Relaxed crystal structures

NaNdMnWO6 (P21), relaxed in r2SCAN+U:
{"group": "P2_1", "cell": {"a": 5.509, "b": 5.609, "c": 7.982, "beta": 90.24}, "sites": [["Na", "2a", 0.2496, 0, 0.0004], ["Nd", "2a", 0.2616, 0.0791, 0.5004], ["Mn", "2a", 0.2492, 0.5358, 0.7597], ["W", "2a", 0.2424, 0.5279, 0.2361], ["O", "2a", 0.0437, 0.2036, 0.7776], ["O", "2a", 0.0791, 0.2331, 0.2158], ["O", "2a", 0.1592, 0.502, 0.4914], ["O", "2a", 0.3327, 0.5608, 0.0179], ["O", "2a", 0.4442, 0.7953, 0.3091], ["O", "2a", 0.4771, 0.8274, 0.6919]]}
